Relaxed structures: Fm-3m TiC(100) on Fd-3m ZrMo2(110)

9 cells of TiC(100) on 2 of ZrMo2(110), with [02-1] along [1-1-2]; the film is strained by +1.3% and −4.5% in the plane and +0.9% along its normal. The learned potential PET-MAD placed the film on the substrate, for up to three pairs of terminations. DFT then relaxed up to 6 Å on each side of the interface, with the rest of the substrate held and the rest of the film rigid, and the same atoms of each slab alone.

The interface (54 C, 40 Mo, 54 Ti and 20 Zr atoms), relaxed in r2SCAN+rVV10:
168
Lattice="5.3648 7.587 0 -5.3648 7.587 0 0 0 38.4" pbc="T T F"
Mo 0.011 6.656 6.815
Mo -2.67 10.408 6.822
Mo 2.695 10.408 6.822
Mo 0.011 14.243 6.815
Mo -4.016 8.531 7.9
Mo -1.334 8.532 7.902
Mo 1.349 8.531 7.9
Mo 4.03 8.532 7.902
Zr 0.006 3.804 7.989
Zr -2.676 5.68 7.987
Zr 2.689 5.68 7.987
Zr 0.006 11.391 7.989
Mo 0.005 6.621 9.261
Mo -2.677 10.449 9.26
Mo 2.687 10.449 9.26
Mo 0.005 14.208 9.261
Zr 0.002 1.896 10.575
Mo -1.338 4.742 10.598
Mo 1.344 4.742 10.6
Zr -2.681 7.591 10.572
Zr 2.684 7.591 10.572
Zr 0.002 9.483 10.575
Mo -1.338 12.329 10.598
Mo 1.344 12.329 10.6
Mo 0 6.639 11.915
Mo -2.682 10.432 11.915
Mo 2.682 10.432 11.915
Mo 0 14.226 11.915
Zr 0 3.793 13.256
Zr -2.682 5.69 13.256
Zr 2.682 5.69 13.256
Mo -4.024 8.535 13.256
Mo -1.341 8.535 13.256
Mo 1.341 8.535 13.256
Mo 4.024 8.535 13.256
Zr 0 11.38 13.256
Mo 0.013 6.639 14.582
Mo -2.673 10.44 14.596
Mo 2.683 10.43 14.583
Mo 0.003 14.213 14.596
Zr -0.017 1.835 15.914
Mo -1.327 4.739 15.912
Mo 1.336 4.678 15.934
Zr -2.638 7.641 15.916
Mo 1.374 12.388 15.935
Zr 2.677 7.556 15.956
Zr 0.03 9.512 15.958
Mo -1.328 12.326 15.963
Mo 0.05 6.59 17.267
Mo -2.691 10.414 17.333
Mo 2.678 10.476 17.269
Mo 0.047 14.237 17.334
Zr -0.125 3.566 18.5
Zr 2.6 5.586 18.544
Zr -2.499 5.909 18.502
Zr 0.137 11.478 18.546
Mo 3.841 8.323 18.567
Mo -3.998 8.529 18.623
Mo 1.369 8.532 18.608
Mo -1.106 8.75 18.567
C 4.303 6.851 20.566
C 0.17 7.742 20.551
C 2.592 9.315 20.552
C -1.537 10.209 20.569
C -0.377 3.5 20.732
C 1.995 5.17 20.712
C -2.225 5.972 20.733
C -3.983 8.529 20.726
C 0.77 11.89 20.71
Ti 1.75 3.056 20.833
Ti -2.487 3.844 20.803
Ti -0.116 5.627 20.807
Ti -4.35 6.415 20.842
Ti -0.663 1.402 20.919
Ti 2.286 7.276 20.947
Ti -1.939 8.07 20.919
Ti 0.478 9.784 20.946
Ti -1.3 12.324 20.974
C 1.698 3.052 22.94
C -2.491 3.877 22.925
C -0.106 5.594 22.925
C -4.296 6.42 22.943
C -0.702 1.369 22.98
Ti -0.4 3.483 22.977
Ti 1.97 5.158 23.017
Ti -2.197 5.988 22.977
C 2.275 7.27 22.989
Ti 0.186 7.688 23.043
C -1.895 8.103 22.98
Ti -3.981 8.53 23
Ti 2.581 9.371 23.04
C 0.493 9.788 22.989
Ti -1.598 10.201 23.049
Ti 0.797 11.899 23.019
C -1.299 12.323 22.987
Ti 4.365 6.858 23.054
C -0.401 3.476 25.142
C 1.978 5.157 25.148
C -2.194 5.995 25.143
C 4.363 6.842 25.146
C 0.191 7.684 25.146
C -3.981 8.529 25.149
C 2.577 9.374 25.145
C -1.595 10.216 25.145
C 0.79 11.902 25.148
Ti -0.695 1.373 25.168
Ti 1.675 3.05 25.161
Ti -2.486 3.897 25.158
Ti -0.111 5.574 25.158
Ti -4.271 6.421 25.161
Ti 2.277 7.264 25.184
Ti -1.901 8.1 25.168
Ti 0.492 9.795 25.184
Ti -1.299 12.322 25.183
C -0.702 1.363 27.338
C 1.683 3.049 27.338
Ti -0.404 3.471 27.328
C -2.49 3.892 27.338
Ti 1.98 5.157 27.328
C -0.106 5.578 27.338
Ti -2.193 6 27.328
C -4.278 6.421 27.338
Ti 4.364 6.843 27.328
C 2.279 7.264 27.338
Ti 0.192 7.686 27.328
C -1.894 8.107 27.338
Ti -3.981 8.529 27.328
Ti 2.576 9.373 27.328
C 0.49 9.793 27.338
Ti -1.597 10.215 27.328
Ti 0.788 11.902 27.328
C -1.298 12.322 27.338
Ti -0.703 1.363 29.485
Ti 1.681 3.049 29.485
C -0.405 3.47 29.506
Ti -2.491 3.892 29.485
C 1.98 5.156 29.506
Ti -0.107 5.578 29.485
C -2.193 5.999 29.506
Ti -4.279 6.421 29.485
C 4.364 6.843 29.506
Ti 2.277 7.264 29.485
C 0.191 7.685 29.506
Ti -1.895 8.107 29.485
C -3.981 8.528 29.506
C 2.576 9.371 29.506
Ti 0.489 9.793 29.485
C -1.597 10.214 29.506
C 0.787 11.9 29.506
Ti -1.299 12.322 29.485
Ti -0.404 3.47 31.591
Ti 1.98 5.156 31.591
Ti -2.193 5.999 31.591
Ti 4.364 6.842 31.591
Ti 0.192 7.685 31.591
Ti -3.981 8.528 31.591
Ti 2.576 9.371 31.591
Ti -1.597 10.214 31.591
Ti 0.788 11.9 31.591
C -0.703 1.364 31.699
C 1.682 3.05 31.699
C -2.491 3.893 31.699
C -0.107 5.579 31.699
C -4.279 6.422 31.699
C 2.278 7.265 31.699
C -1.895 8.108 31.699
C 0.489 9.794 31.699
C -1.299 12.323 31.699

The strained slab of Fm-3m TiC(100) alone (54 C and 54 Ti atoms), relaxed in r2SCAN+rVV10:
108
Lattice="5.3648 7.587 0 -5.3648 7.587 0 0 0 24" pbc="T T F"
C -0.35 3.443 6.522
C 2.034 5.129 6.522
C -2.138 5.972 6.522
C 4.419 6.815 6.522
C 0.246 7.658 6.522
C -3.926 8.501 6.522
C 2.631 9.344 6.522
C -1.542 10.187 6.522
C 0.843 11.873 6.522
Ti -0.647 1.335 6.629
Ti 1.737 3.021 6.629
Ti -2.435 3.864 6.629
Ti -0.051 5.55 6.629
Ti -4.224 6.393 6.629
Ti 2.333 7.236 6.629
Ti -1.839 8.079 6.629
Ti 0.545 9.765 6.629
Ti -1.243 12.294 6.629
C -0.647 1.335 8.722
C 1.737 3.021 8.722
C -2.436 3.864 8.722
C -0.051 5.55 8.722
C -4.224 6.393 8.722
C 2.333 7.236 8.722
C -1.839 8.079 8.722
C 0.545 9.765 8.722
C -1.243 12.294 8.722
Ti -0.349 3.443 8.756
Ti 2.035 5.129 8.756
Ti -2.138 5.972 8.756
Ti 4.42 6.815 8.756
Ti 0.247 7.658 8.756
Ti -3.926 8.501 8.756
Ti 2.631 9.344 8.756
Ti -1.541 10.187 8.756
Ti 0.843 11.873 8.756
Ti -0.647 1.335 10.917
Ti 1.737 3.021 10.917
C -0.349 3.442 10.901
Ti -2.435 3.864 10.917
C 2.035 5.129 10.901
Ti -0.051 5.55 10.917
C -2.137 5.971 10.901
Ti -4.224 6.393 10.917
C 4.42 6.814 10.901
Ti 2.333 7.236 10.917
C 0.247 7.657 10.901
Ti -1.839 8.079 10.917
C -3.926 8.501 10.901
C 2.631 9.344 10.901
Ti 0.545 9.765 10.917
C -1.541 10.187 10.901
C 0.843 11.872 10.901
Ti -1.243 12.294 10.917
C -0.646 1.335 13.093
C 1.738 3.021 13.093
Ti -0.349 3.443 13.083
C -2.435 3.864 13.093
Ti 2.035 5.129 13.083
C -0.05 5.55 13.093
Ti -2.137 5.972 13.083
C -4.223 6.393 13.093
Ti 4.42 6.815 13.083
C 2.334 7.236 13.093
Ti 0.247 7.658 13.083
C -1.839 8.079 13.093
Ti -3.926 8.501 13.083
Ti 2.631 9.344 13.083
C 0.546 9.765 13.093
Ti -1.541 10.187 13.083
Ti 0.843 11.873 13.083
C -1.243 12.294 13.093
Ti -0.648 1.335 15.241
Ti 1.737 3.021 15.241
Ti -2.436 3.864 15.241
Ti -0.052 5.55 15.241
Ti -4.224 6.393 15.241
Ti 2.333 7.236 15.241
Ti -1.84 8.079 15.241
Ti 0.544 9.765 15.241
Ti -1.244 12.294 15.241
C -0.349 3.442 15.261
C 2.035 5.128 15.261
C -2.138 5.971 15.261
C 4.419 6.814 15.261
C 0.247 7.657 15.261
C -3.926 8.5 15.261
C 2.631 9.343 15.261
C -1.542 10.186 15.261
C 0.843 11.872 15.261
Ti -0.349 3.441 17.347
Ti 2.035 5.127 17.347
Ti -2.138 5.97 17.347
Ti 4.42 6.813 17.347
Ti 0.247 7.656 17.347
Ti -3.926 8.499 17.347
Ti 2.631 9.342 17.347
Ti -1.541 10.185 17.347
Ti 0.843 11.871 17.347
C -0.647 1.335 17.455
C 1.737 3.021 17.455
C -2.436 3.864 17.455
C -0.051 5.55 17.455
C -4.224 6.393 17.455
C 2.333 7.236 17.455
C -1.84 8.079 17.455
C 0.545 9.765 17.455
C -1.244 12.294 17.455

The interface (54 C, 40 Mo, 54 Ti and 20 Zr atoms), relaxed in r2SCAN+rVV10:
168
Lattice="5.3648 7.587 0 -5.3648 7.587 0 0 0 38.4" pbc="T T F"
Zr 0.007 1.972 7.042
Zr -2.677 7.522 7.043
Zr 2.688 7.522 7.043
Zr 0.007 9.559 7.042
Mo 1.361 4.738 7.063
Mo -1.319 4.755 7.08
Mo -1.319 12.342 7.08
Mo 1.361 12.325 7.063
Mo -2.676 10.454 8.148
Mo 2.689 10.454 8.148
Mo 0.008 6.629 8.155
Mo 0.008 14.216 8.155
Mo -4.023 8.534 9.527
Mo -1.34 8.541 9.527
Mo 1.342 8.534 9.527
Mo 4.025 8.541 9.527
Zr 0.003 3.812 9.589
Zr -2.681 5.678 9.589
Zr 2.684 5.678 9.589
Zr 0.003 11.399 9.589
Mo 0.001 6.649 10.904
Mo -2.683 10.421 10.9
Mo 2.682 10.421 10.9
Mo 0.001 14.236 10.904
Zr 0 1.897 12.227
Mo -1.341 4.742 12.227
Mo 1.341 4.742 12.227
Zr -2.682 7.587 12.227
Zr 2.682 7.587 12.227
Zr 0 9.484 12.227
Mo -1.341 12.329 12.227
Mo 1.341 12.329 12.227
Mo 0 6.639 13.569
Mo -2.682 10.432 13.569
Mo 2.682 10.432 13.569
Mo 0 14.226 13.569
Zr -0.001 3.807 14.843
Zr -2.682 5.674 14.842
Mo -4.024 8.535 14.771
Mo 1.34 8.534 14.946
Mo 4.001 8.461 14.859
Mo -1.319 8.607 14.859
Zr 2.653 5.648 14.992
Zr 0.028 11.42 14.992
Mo -0.004 6.633 16.153
Mo 2.684 10.435 16.152
Mo -2.62 10.558 16.239
Mo -0.066 14.095 16.238
Zr 0.119 1.97 17.227
Zr -2.808 7.509 17.226
Mo -1.343 4.739 17.408
Zr 2.455 7.406 17.738
Zr 0.22 9.658 17.738
Mo -1.344 12.324 17.986
Mo 1.152 4.598 18.275
Mo 1.532 12.47 18.274
Mo -0.547 7.031 18.62
Mo -2.543 9.726 18.624
Mo 3.22 10.031 18.62
Mo -0.146 14.926 18.622
C 3.161 6.011 19.518
C -0.493 11.046 19.519
C 1.337 8.531 19.629
C 0.812 4.354 20.403
C -3.504 5.121 20.401
Ti 0.434 2.22 20.525
Ti -1.345 4.737 20.47
Ti -3.126 7.256 20.526
C -1.696 2.596 20.58
Ti 1.121 6.42 20.567
C -0.996 6.878 20.58
C -5.264 7.65 20.593
Ti 3.385 8.097 20.644
Ti -0.712 8.965 20.645
C -2.793 9.411 20.594
Ti 1.552 10.642 20.567
Ti -2.528 11.529 20.597
Ti -0.164 13.12 20.595
C -1.346 4.737 22.644
C 0.442 2.218 22.666
Ti -1.656 2.639 22.704
Ti 0.742 4.322 22.702
Ti -3.435 5.152 22.701
C 1.075 6.438 22.682
Ti -1.037 6.835 22.704
C -3.135 7.255 22.666
Ti -5.216 7.675 22.722
C 3.394 8.09 22.705
C -0.722 8.971 22.706
Ti -2.842 9.385 22.722
C 1.597 10.623 22.681
C -2.518 11.505 22.692
C -0.175 13.143 22.69
Ti 3.124 5.997 22.893
Ti 1.336 8.53 22.893
Ti -0.452 11.064 22.893
Ti 0.438 2.211 24.87
C -1.645 2.631 24.889
C 0.737 4.316 24.872
Ti -1.347 4.737 24.871
C -3.43 5.157 24.871
C 3.126 6.001 24.905
Ti 1.017 6.411 24.931
C -1.048 6.842 24.889
Ti -3.131 7.262 24.87
C -5.221 7.688 24.889
Ti 3.442 8.122 24.936
C 1.336 8.53 24.902
Ti -0.77 8.939 24.937
C -2.837 9.372 24.889
Ti 1.655 10.65 24.931
C -0.454 11.06 24.905
Ti -2.558 11.469 24.935
Ti -0.135 13.179 24.935
C 0.442 2.207 27.083
Ti -1.645 2.63 27.073
Ti 0.74 4.316 27.073
C -1.346 4.736 27.083
Ti -3.433 5.159 27.073
Ti 3.124 6.002 27.073
C 1.038 6.422 27.083
Ti -1.049 6.845 27.073
C -3.134 7.265 27.083
Ti -5.221 7.688 27.073
C 3.423 8.108 27.083
Ti 1.336 8.531 27.073
C -0.75 8.951 27.083
Ti -2.837 9.374 27.073
C 1.634 10.637 27.083
Ti -0.453 11.06 27.073
C -2.538 11.48 27.083
C -0.154 13.166 27.083
Ti 0.441 2.208 29.23
Ti -1.347 4.736 29.23
Ti 1.037 6.423 29.23
Ti -3.136 7.265 29.23
Ti 3.421 8.108 29.23
Ti -0.751 8.951 29.23
Ti 1.633 10.637 29.23
Ti -2.54 11.48 29.23
Ti -0.155 13.166 29.23
C -1.645 2.629 29.251
C 0.739 4.315 29.251
C -3.434 5.158 29.251
C 3.123 6.001 29.251
C -1.049 6.844 29.251
C -5.222 7.687 29.251
C 1.335 8.53 29.251
C -2.837 9.373 29.251
C -0.453 11.059 29.251
Ti -1.645 2.628 31.337
Ti 0.739 4.314 31.337
Ti -3.433 5.157 31.337
Ti 3.124 6 31.337
Ti -1.049 6.843 31.337
Ti -5.221 7.686 31.337
Ti 1.335 8.529 31.337
Ti -2.837 9.372 31.337
Ti -0.453 11.058 31.337
C 0.441 2.208 31.445
C -1.347 4.737 31.445
C 1.037 6.423 31.445
C -3.135 7.266 31.445
C 3.422 8.109 31.445
C -0.751 8.952 31.445
C 1.633 10.638 31.445
C -2.539 11.481 31.445
C -0.155 13.167 31.445

The interface (54 C, 40 Mo, 54 Ti and 20 Zr atoms), relaxed in r2SCAN+rVV10:
168
Lattice="5.3648 7.587 0 -5.3648 7.587 0 0 0 38.4" pbc="T T F"
Mo -2.677 10.22 6.676
Mo 2.688 10.22 6.676
Zr 0.003 3.604 7.734
Zr -2.676 5.555 7.733
Zr 2.689 5.555 7.733
Mo -4.06 8.378 7.701
Mo -1.289 8.38 7.699
Mo 1.305 8.378 7.701
Mo 4.075 8.38 7.699
Zr 0.004 11.191 7.734
Mo 0.009 6.591 8.857
Mo 0.009 14.178 8.857
Mo -2.678 10.372 9.063
Mo 2.687 10.372 9.063
Zr 0.001 1.856 10.341
Mo -1.322 4.749 10.317
Mo 1.329 4.748 10.317
Zr -2.68 7.565 10.296
Zr 2.685 7.565 10.296
Zr 0.001 9.443 10.341
Mo -1.322 12.336 10.317
Mo 1.329 12.335 10.317
Mo 0 6.625 11.664
Mo -2.681 10.448 11.668
Mo 2.683 10.448 11.668
Mo 0 14.211 11.664
Zr 0 3.793 12.985
Zr -2.682 5.69 12.985
Zr 2.682 5.69 12.985
Mo -4.024 8.535 12.985
Mo -1.341 8.535 12.985
Mo 1.341 8.535 12.985
Mo 4.024 8.535 12.985
Zr 0 11.38 12.985
Mo 0 6.641 14.329
Mo -2.682 10.424 14.305
Mo 2.677 10.442 14.297
Mo -0.005 14.237 14.323
Zr 0.025 1.913 15.697
Mo -1.318 4.8 15.678
Mo 1.343 4.84 15.666
Zr -2.685 7.55 15.706
Zr 2.688 7.618 15.697
Zr -0.009 9.445 15.681
Mo -1.345 12.375 15.653
Mo 1.302 12.372 15.656
Mo -2.675 10.419 16.799
Mo 2.662 10.434 16.785
Mo 0.034 6.735 17.109
Mo -0.015 14.232 17.065
Zr -0.068 11.324 18.347
Zr 0.221 4.115 18.409
Mo -4.111 8.444 18.358
Mo 4.169 8.532 18.418
Zr -2.897 5.713 18.478
Zr 2.709 5.958 18.456
Mo -1.301 8.243 18.512
Mo 1.298 8.751 18.617
Mo -2.198 3.111 19.102
Mo -2.621 10.333 19.174
C -0.03 0.578 20.4
C -1.267 7.303 20.663
C -0.685 11.485 20.657
C 0.532 4.74 20.779
C -3.599 5.604 20.804
C 2.923 6.413 20.805
C 1.179 8.936 20.811
Ti -0.323 13.631 20.805
Ti 0.815 6.837 20.912
Ti 0.248 2.631 21.009
C -1.855 3.075 21.045
Ti -3.29 7.726 20.965
Ti 3.219 8.495 20.997
Ti -0.864 9.369 21.041
Ti 2.6 4.413 21.113
Ti -1.527 5.183 21.059
C -3.018 9.829 21.072
Ti 1.391 11.108 21.057
C -0.343 13.62 23.017
C 0.247 2.632 23.096
C 2.636 4.352 23.135
C -1.537 5.189 23.103
Ti -3.644 5.622 23.114
Ti 2.945 6.452 23.119
C 0.835 6.86 23.058
C -3.332 7.701 23.074
C 3.246 8.531 23.086
Ti 1.147 8.952 23.126
C -0.926 9.386 23.111
C 1.427 11.086 23.102
Ti -0.043 0.53 23.186
Ti -1.833 3.057 23.16
Ti 0.535 4.769 23.16
Ti -1.23 7.286 23.165
Ti -3.028 9.806 23.156
Ti -0.642 11.515 23.158
C -0.045 0.536 25.261
Ti 0.252 2.651 25.301
C -1.838 3.07 25.292
Ti 2.634 4.339 25.303
C 0.549 4.756 25.273
Ti -1.545 5.176 25.301
C -3.625 5.599 25.273
C 2.933 6.444 25.276
Ti 0.854 6.863 25.291
C -1.242 7.285 25.268
Ti -3.321 7.703 25.304
Ti 3.224 8.546 25.297
C 1.151 8.968 25.272
Ti -0.939 9.392 25.298
C -3.025 9.812 25.3
Ti 1.444 11.079 25.292
C -0.646 11.505 25.265
Ti -0.345 13.606 25.293
Ti -0.047 0.54 27.457
C 0.251 2.647 27.467
Ti -1.836 3.069 27.457
C 2.636 4.333 27.467
Ti 0.549 4.755 27.457
C -1.537 5.176 27.467
Ti -3.624 5.598 27.457
Ti 2.933 6.441 27.457
C 0.847 6.862 27.467
Ti -1.24 7.285 27.457
C -3.325 7.705 27.467
C 3.232 8.548 27.467
Ti 1.145 8.97 27.457
C -0.941 9.391 27.467
Ti -3.028 9.813 27.457
C 1.443 11.077 27.467
Ti -0.644 11.499 27.457
C -0.345 13.606 27.467
C -0.048 0.539 29.635
Ti 0.25 2.647 29.614
C -1.836 3.068 29.635
Ti 2.634 4.333 29.614
C 0.548 4.755 29.635
Ti -1.538 5.176 29.614
C -3.624 5.597 29.635
C 2.933 6.441 29.635
Ti 0.846 6.862 29.614
C -1.24 7.283 29.635
Ti -3.327 7.705 29.614
Ti 3.23 8.548 29.614
C 1.144 8.969 29.635
Ti -0.942 9.391 29.614
C -3.028 9.812 29.635
Ti 1.442 11.077 29.614
C -0.644 11.498 29.635
Ti -0.346 13.606 29.614
Ti -0.048 0.539 31.721
Ti -1.836 3.068 31.721
Ti 0.548 4.754 31.721
Ti -3.624 5.597 31.721
Ti 2.933 6.44 31.721
Ti -1.24 7.283 31.721
Ti 1.145 8.969 31.721
Ti -3.028 9.812 31.721
Ti -0.644 11.498 31.721
C 0.25 2.648 31.828
C 2.635 4.334 31.828
C -1.538 5.177 31.828
C 0.846 6.863 31.828
C -3.326 7.706 31.828
C 3.231 8.549 31.828
C -0.942 9.392 31.828
C 1.442 11.078 31.828
C -0.346 13.607 31.828
